Relaxed structures from a DFT study of a free-standing (001) film of 12 cation layers cut from polar orthorhombic (Pca21) ZrO2; polar axis c, bare, faces named by its polarization as cut

They can include metastable forms, forms that only their symmetry keeps from distorting, and reference structures, such as a clean host or a free molecule. Many lattices were held, and may come from another functional. Learned potentials proposed many of the starting structures, and made any amorphous part.

A film (48 O and 24 Zr atoms), relaxed in r2SCAN+rVV10:
72
Lattice="5.0622 0 0 0 5.2732 0 0 0 44.1" pbc="T T F"
O 0.388 0.595 6.992
O 4.682 3.232 6.991
Zr 0.932 2.205 8.026
Zr 4.139 4.841 8.026
O 2.592 0.872 8.84
O 2.478 3.508 8.84
O 5.051 1.014 9.484
O 0.019 3.65 9.484
Zr 3.56 2.278 10.301
Zr 1.51 4.915 10.301
O 2.126 1.363 11.373
O 2.945 4 11.372
O 4.643 2.234 12.083
O 0.426 4.871 12.082
Zr 1.057 1.334 13.149
Zr 4.013 3.971 13.149
O 2.503 2.619 14.051
O 2.566 5.256 14.051
O 5.04 0.102 14.563
O 0.03 2.739 14.563
Zr 3.596 1.385 15.465
Zr 1.474 4.021 15.465
O 2.148 0.46 16.546
O 2.923 3.097 16.545
O 4.677 1.375 17.227
O 0.392 4.012 17.226
Zr 1.067 0.454 18.307
Zr 4.003 3.09 18.307
O 2.509 1.731 19.216
O 2.561 4.367 19.216
O 0.029 1.855 19.719
O 5.041 4.492 19.719
Zr 3.599 0.495 20.628
Zr 1.471 3.132 20.628
O 2.913 2.201 21.713
O 2.158 4.837 21.713
O 4.688 0.496 22.385
O 0.381 3.133 22.384
Zr 4.003 2.201 23.47
Zr 1.068 4.838 23.47
O 2.511 0.839 24.38
O 2.561 3.475 24.379
O 0.03 0.965 24.881
O 5.041 3.601 24.882
Zr 1.473 2.24 25.791
Zr 3.599 4.876 25.791
O 2.921 1.315 26.873
O 2.152 3.951 26.874
O 0.388 2.237 27.55
O 4.684 4.873 27.551
Zr 4.007 1.31 28.633
Zr 1.066 3.946 28.634
O 2.561 2.585 29.537
O 2.512 5.222 29.537
O 0.036 0.073 30.047
O 5.038 2.709 30.048
Zr 1.485 1.351 30.951
Zr 3.59 3.988 30.951
O 2.956 0.449 32.019
O 2.119 3.085 32.02
O 0.412 1.329 32.725
O 4.662 3.965 32.726
Zr 4.044 0.412 33.799
Zr 1.032 3.049 33.799
O 2.553 1.678 34.615
O 2.523 4.314 34.616
O 5.012 1.82 35.259
O 0.063 4.457 35.26
Zr 1.61 0.489 36.073
Zr 3.466 3.126 36.073
O 2.154 2.098 37.108
O 2.922 4.735 37.109
